Relaxed surfaces of FeCo4 (I4/m)

Miller indices refer to the conventional cell with roughly a = 6.4 Å, c = 2.8 Å. A slab's termination, or an adsorbate's site, needn't be the most stable one. Unless it was free, the lattice is the bulk crystal's, which may come from another functional.

A (310) slab (20 Co and 5 Fe atoms, net moment 52.2 μB), relaxed in r2SCAN:
25
Lattice="2.8088 0 0 1.4044 9.9559 0 0 0 22.1185" pbc="T T F"
Fe 1.404 3.997 6.995
Co 1.404 0.009 7.097
Co 2.809 1.992 7.182
Co 2.809 5.985 7.164
Co 1.404 7.966 7.179
Co 2.809 3.996 8.997
Fe 1.404 9.95 9.031
Co 1.404 2.001 9.079
Co 1.404 5.971 9.067
Co 2.809 7.971 9.105
Co 1.404 3.982 11.022
Co 1.404 0.009 11.051
Co 2.809 1.982 11.067
Fe 2.809 5.974 11.059
Co 1.404 7.965 11.096
Co 2.809 3.976 13.014
Co 1.404 9.946 13.04
Fe 1.404 1.997 13.088
Co 1.404 5.976 13.051
Co 2.809 7.951 13.122
Co 1.404 3.981 14.939
Co 2.809 9.955 14.937
Co 2.809 1.982 15.021
Co 2.809 5.962 14.955
Fe 1.404 7.95 15.123

A (310) slab with H2O added as an adsorbate (60 Co, 15 Fe, 2 H and 1 O atoms, net moment 158.1 μB), relaxed in r2SCAN with the first 45 atoms held:
78
Lattice="8.4263 0 0 1.4044 9.9559 0 0 0 22.1185" pbc="T T F"
Fe 1.404 3.997 5.745
Fe 4.213 3.997 5.745
Fe 7.022 3.997 5.745
Co 1.404 0.009 5.847
Co 4.213 0.009 5.847
Co 7.022 0.009 5.847
Co 2.809 1.992 5.932
Co 5.618 1.992 5.932
Co 8.426 1.992 5.932
Co 2.809 5.985 5.914
Co 5.618 5.985 5.914
Co 8.426 5.985 5.914
Co 1.404 7.966 5.929
Co 4.213 7.966 5.929
Co 7.022 7.966 5.929
Co 2.809 3.996 7.747
Co 5.618 3.996 7.747
Co 8.426 3.996 7.747
Co 1.404 2.001 7.829
Co 4.213 2.001 7.829
Co 7.022 2.001 7.829
Co 1.404 5.971 7.817
Co 4.213 5.971 7.817
Co 7.022 5.971 7.817
Fe 1.404 9.95 7.781
Fe 4.213 9.95 7.781
Fe 7.022 9.95 7.781
Co 2.809 7.971 7.855
Co 5.618 7.971 7.855
Co 8.426 7.971 7.855
Co 1.404 0.009 9.801
Co 4.213 0.009 9.801
Co 7.022 0.009 9.801
Co 2.809 1.982 9.817
Co 5.618 1.982 9.817
Co 8.426 1.982 9.817
Co 1.404 3.982 9.772
Co 4.213 3.982 9.772
Co 7.022 3.982 9.772
Fe 2.809 5.974 9.809
Fe 5.618 5.974 9.809
Fe 8.426 5.974 9.809
Co 1.404 7.965 9.846
Co 4.213 7.965 9.846
Co 7.022 7.965 9.846
Fe 1.404 1.995 11.84
Fe 4.213 1.998 11.842
Fe 7.022 1.996 11.84
Co 2.808 3.98 11.766
Co 5.618 3.978 11.765
Co 8.426 3.978 11.764
Co 1.404 5.981 11.807
Co 4.215 5.975 11.801
Co 7.02 5.976 11.798
Co 1.406 9.933 11.794
Co 4.214 9.94 11.79
Co 7.02 9.941 11.785
Co 2.794 7.945 11.894
Co 5.615 7.948 11.856
Co 8.444 7.946 11.886
Co 1.409 0.003 13.679
Co 4.216 0 13.688
Co 7.013 0.003 13.672
Co 1.4 3.976 13.691
Co 4.217 3.976 13.692
Co 7.022 3.971 13.692
Co 2.814 5.953 13.695
Co 5.621 5.954 13.706
Co 8.417 5.953 13.693
Co 2.808 1.982 13.78
Co 5.619 1.977 13.784
Co 8.424 1.975 13.781
Fe 7.013 7.949 13.844
Fe 4.228 7.951 13.859
Fe 1.403 7.947 14.022
O 1.354 8.025 16.198
H 9.442 8.909 16.397
H 9.078 7.413 16.459

A (310) slab with H2O added as an adsorbate (60 Co, 15 Fe, 2 H and 1 O atoms, net moment 158.1 μB), relaxed in r2SCAN with the first 45 atoms held:
78
Lattice="8.4263 0 0 1.4044 9.9559 0 0 0 22.1185" pbc="T T F"
Fe 1.404 3.997 5.745
Fe 4.213 3.997 5.745
Fe 7.022 3.997 5.745
Co 1.404 0.009 5.847
Co 4.213 0.009 5.847
Co 7.022 0.009 5.847
Co 2.809 1.992 5.932
Co 5.618 1.992 5.932
Co 8.426 1.992 5.932
Co 2.809 5.985 5.914
Co 5.618 5.985 5.914
Co 8.426 5.985 5.914
Co 1.404 7.966 5.929
Co 4.213 7.966 5.929
Co 7.022 7.966 5.929
Co 2.809 3.996 7.747
Co 5.618 3.996 7.747
Co 8.426 3.996 7.747
Co 1.404 2.001 7.829
Co 4.213 2.001 7.829
Co 7.022 2.001 7.829
Co 1.404 5.971 7.817
Co 4.213 5.971 7.817
Co 7.022 5.971 7.817
Fe 1.404 9.95 7.781
Fe 4.213 9.95 7.781
Fe 7.022 9.95 7.781
Co 2.809 7.971 7.855
Co 5.618 7.971 7.855
Co 8.426 7.971 7.855
Co 1.404 0.009 9.801
Co 4.213 0.009 9.801
Co 7.022 0.009 9.801
Co 2.809 1.982 9.817
Co 5.618 1.982 9.817
Co 8.426 1.982 9.817
Co 1.404 3.982 9.772
Co 4.213 3.982 9.772
Co 7.022 3.982 9.772
Fe 2.809 5.974 9.809
Fe 5.618 5.974 9.809
Fe 8.426 5.974 9.809
Co 1.404 7.965 9.846
Co 4.213 7.965 9.846
Co 7.022 7.965 9.846
Fe 4.213 1.997 11.827
Co 2.808 3.977 11.761
Co 5.618 3.978 11.761
Co 8.427 3.974 11.771
Co 1.405 5.977 11.802
Co 4.212 5.978 11.802
Co 7.022 5.977 11.802
Co 1.404 9.949 11.795
Co 4.217 9.944 11.787
Co 7.019 9.944 11.787
Fe 1.391 1.997 11.863
Fe 7.035 1.997 11.862
Co 2.809 7.948 11.866
Co 5.618 7.947 11.871
Co 8.426 7.948 11.866
Co 1.422 3.993 13.679
Co 4.213 3.981 13.687
Co 7.005 3.994 13.679
Co 2.813 5.967 13.707
Co 5.613 5.964 13.706
Co 8.427 5.964 13.706
Co 2.829 9.943 13.669
Co 8.405 9.943 13.669
Co 5.618 9.954 13.693
Co 2.826 1.979 13.77
Co 5.6 1.979 13.77
Co 8.426 1.996 13.887
Fe 1.405 7.959 13.867
Fe 4.216 7.957 13.878
Fe 7.019 7.954 13.878
O 8.428 1.913 16.061
H 0.783 1.403 16.312
H 7.667 1.374 16.315

A (310) slab with NH3 added as an adsorbate (60 Co, 15 Fe, 3 H and 1 N atoms, net moment 158 μB), relaxed in r2SCAN with the first 45 atoms held:
79
Lattice="8.4263 0 0 1.4044 9.9559 0 0 0 22.1185" pbc="T T F"
Fe 1.404 3.997 5.745
Fe 4.213 3.997 5.745
Fe 7.022 3.997 5.745
Co 1.404 0.009 5.847
Co 4.213 0.009 5.847
Co 7.022 0.009 5.847
Co 2.809 1.992 5.932
Co 5.618 1.992 5.932
Co 8.426 1.992 5.932
Co 2.809 5.985 5.914
Co 5.618 5.985 5.914
Co 8.426 5.985 5.914
Co 1.404 7.966 5.929
Co 4.213 7.966 5.929
Co 7.022 7.966 5.929
Co 2.809 3.996 7.747
Co 5.618 3.996 7.747
Co 8.426 3.996 7.747
Co 1.404 2.001 7.829
Co 4.213 2.001 7.829
Co 7.022 2.001 7.829
Co 1.404 5.971 7.817
Co 4.213 5.971 7.817
Co 7.022 5.971 7.817
Fe 1.404 9.95 7.781
Fe 4.213 9.95 7.781
Fe 7.022 9.95 7.781
Co 2.809 7.971 7.855
Co 5.618 7.971 7.855
Co 8.426 7.971 7.855
Co 1.404 0.009 9.801
Co 4.213 0.009 9.801
Co 7.022 0.009 9.801
Co 2.809 1.982 9.817
Co 5.618 1.982 9.817
Co 8.426 1.982 9.817
Co 1.404 3.982 9.772
Co 4.213 3.982 9.772
Co 7.022 3.982 9.772
Fe 2.809 5.974 9.809
Fe 5.618 5.974 9.809
Fe 8.426 5.974 9.809
Co 1.404 7.965 9.846
Co 4.213 7.965 9.846
Co 7.022 7.965 9.846
Fe 1.405 1.997 11.84
Fe 4.213 1.995 11.838
Fe 7.022 1.997 11.841
Co 2.81 3.979 11.765
Co 5.617 3.979 11.765
Co 8.427 3.979 11.765
Co 1.405 5.978 11.799
Co 4.213 5.983 11.808
Co 7.022 5.977 11.799
Co 1.405 9.941 11.789
Co 4.214 9.932 11.797
Co 7.021 9.94 11.789
Co 2.827 7.947 11.887
Co 5.599 7.947 11.887
Co 8.426 7.949 11.852
Co 1.399 0.004 13.679
Co 4.22 0.003 13.679
Co 1.404 3.971 13.692
Co 4.213 3.976 13.691
Co 7.024 3.975 13.693
Co 2.8 5.953 13.692
Co 5.625 5.953 13.692
Co 8.427 5.955 13.704
Co 8.426 9.953 13.687
Co 2.81 1.982 13.778
Co 5.617 1.981 13.781
Co 8.425 1.976 13.783
Fe 7.036 7.949 13.847
Fe 1.393 7.951 13.845
Fe 4.215 7.945 14.056
N 4.214 7.983 16.187
H 4.196 8.945 16.511
H 3.401 7.502 16.555
H 5.046 7.534 16.555

A (310) slab with NH3 added as an adsorbate (60 Co, 15 Fe, 3 H and 1 N atoms, net moment 158 μB), relaxed in r2SCAN with the first 45 atoms held:
79
Lattice="8.4263 0 0 1.4044 9.9559 0 0 0 22.1185" pbc="T T F"
Fe 1.404 3.997 5.745
Fe 4.213 3.997 5.745
Fe 7.022 3.997 5.745
Co 1.404 0.009 5.847
Co 4.213 0.009 5.847
Co 7.022 0.009 5.847
Co 2.809 1.992 5.932
Co 5.618 1.992 5.932
Co 8.426 1.992 5.932
Co 2.809 5.985 5.914
Co 5.618 5.985 5.914
Co 8.426 5.985 5.914
Co 1.404 7.966 5.929
Co 4.213 7.966 5.929
Co 7.022 7.966 5.929
Co 2.809 3.996 7.747
Co 5.618 3.996 7.747
Co 8.426 3.996 7.747
Co 1.404 2.001 7.829
Co 4.213 2.001 7.829
Co 7.022 2.001 7.829
Co 1.404 5.971 7.817
Co 4.213 5.971 7.817
Co 7.022 5.971 7.817
Fe 1.404 9.95 7.781
Fe 4.213 9.95 7.781
Fe 7.022 9.95 7.781
Co 2.809 7.971 7.855
Co 5.618 7.971 7.855
Co 8.426 7.971 7.855
Co 1.404 0.009 9.801
Co 4.213 0.009 9.801
Co 7.022 0.009 9.801
Co 2.809 1.982 9.817
Co 5.618 1.982 9.817
Co 8.426 1.982 9.817
Co 1.404 3.982 9.772
Co 4.213 3.982 9.772
Co 7.022 3.982 9.772
Fe 2.809 5.974 9.809
Fe 5.618 5.974 9.809
Fe 8.426 5.974 9.809
Co 1.404 7.965 9.846
Co 4.213 7.965 9.846
Co 7.022 7.965 9.846
Fe 7.022 1.996 11.825
Co 2.809 3.969 11.769
Co 5.618 3.977 11.76
Co 8.426 3.977 11.761
Co 1.405 5.978 11.803
Co 4.213 5.978 11.802
Co 7.021 5.98 11.802
Co 1.404 9.944 11.789
Co 7.023 9.944 11.789
Co 4.213 9.953 11.799
Fe 1.417 1.996 11.86
Fe 4.2 1.996 11.859
Co 2.809 7.948 11.866
Co 5.617 7.949 11.866
Co 8.427 7.947 11.87
Co 7.022 0.002 13.689
Co 1.387 3.999 13.669
Co 4.232 4 13.668
Co 7.021 3.986 13.688
Co 2.809 5.963 13.709
Co 5.621 5.967 13.71
Co 8.422 5.964 13.71
Co 2.789 9.947 13.677
Co 5.637 9.948 13.676
Co 5.638 1.987 13.766
Co 8.405 1.988 13.767
Co 2.81 1.993 13.912
Fe 1.403 7.954 13.876
Fe 4.213 7.957 13.868
Fe 7.025 7.958 13.875
N 2.816 1.998 16.032
H 2.866 1.043 16.372
H 1.969 2.421 16.399
H 3.615 2.507 16.398

A (310) slab (60 Co and 15 Fe atoms, net moment 158.1 μB), relaxed in r2SCAN with the first 45 atoms held:
75
Lattice="8.4263 0 0 1.4044 9.9559 0 0 0 22.1185" pbc="T T F"
Fe 1.404 3.997 5.745
Fe 4.213 3.997 5.745
Fe 7.022 3.997 5.745
Co 1.404 0.009 5.847
Co 4.213 0.009 5.847
Co 7.022 0.009 5.847
Co 2.809 1.992 5.932
Co 5.618 1.992 5.932
Co 8.426 1.992 5.932
Co 2.809 5.985 5.914
Co 5.618 5.985 5.914
Co 8.426 5.985 5.914
Co 1.404 7.966 5.929
Co 4.213 7.966 5.929
Co 7.022 7.966 5.929
Co 2.809 3.996 7.747
Co 5.618 3.996 7.747
Co 8.426 3.996 7.747
Co 1.404 2.001 7.829
Co 4.213 2.001 7.829
Co 7.022 2.001 7.829
Co 1.404 5.971 7.817
Co 4.213 5.971 7.817
Co 7.022 5.971 7.817
Fe 1.404 9.95 7.781
Fe 4.213 9.95 7.781
Fe 7.022 9.95 7.781
Co 2.809 7.971 7.855
Co 5.618 7.971 7.855
Co 8.426 7.971 7.855
Co 1.404 0.009 9.801
Co 4.213 0.009 9.801
Co 7.022 0.009 9.801
Co 2.809 1.982 9.817
Co 5.618 1.982 9.817
Co 8.426 1.982 9.817
Co 1.404 3.982 9.772
Co 4.213 3.982 9.772
Co 7.022 3.982 9.772
Fe 2.809 5.974 9.809
Fe 5.618 5.974 9.809
Fe 8.426 5.974 9.809
Co 1.404 7.965 9.846
Co 4.213 7.965 9.846
Co 7.022 7.965 9.846
Fe 1.404 1.995 11.842
Fe 4.213 1.995 11.842
Fe 7.022 1.995 11.842
Co 2.809 3.979 11.765
Co 5.618 3.979 11.766
Co 8.426 3.979 11.765
Co 1.404 5.976 11.803
Co 4.213 5.975 11.805
Co 7.022 5.975 11.803
Co 1.405 9.941 11.792
Co 4.213 9.942 11.793
Co 7.022 9.941 11.792
Co 2.811 7.948 11.874
Co 5.615 7.948 11.874
Co 8.426 7.948 11.87
Co 1.404 3.976 13.691
Co 4.213 3.976 13.69
Co 7.023 3.977 13.692
Co 2.808 5.959 13.707
Co 5.618 5.959 13.707
Co 8.426 5.958 13.707
Co 2.809 9.954 13.691
Co 5.618 9.954 13.692
Co 8.426 9.954 13.691
Co 2.809 1.98 13.779
Co 5.617 1.98 13.779
Co 8.426 1.979 13.78
Fe 1.405 7.95 13.875
Fe 4.213 7.95 13.88
Fe 7.022 7.95 13.875
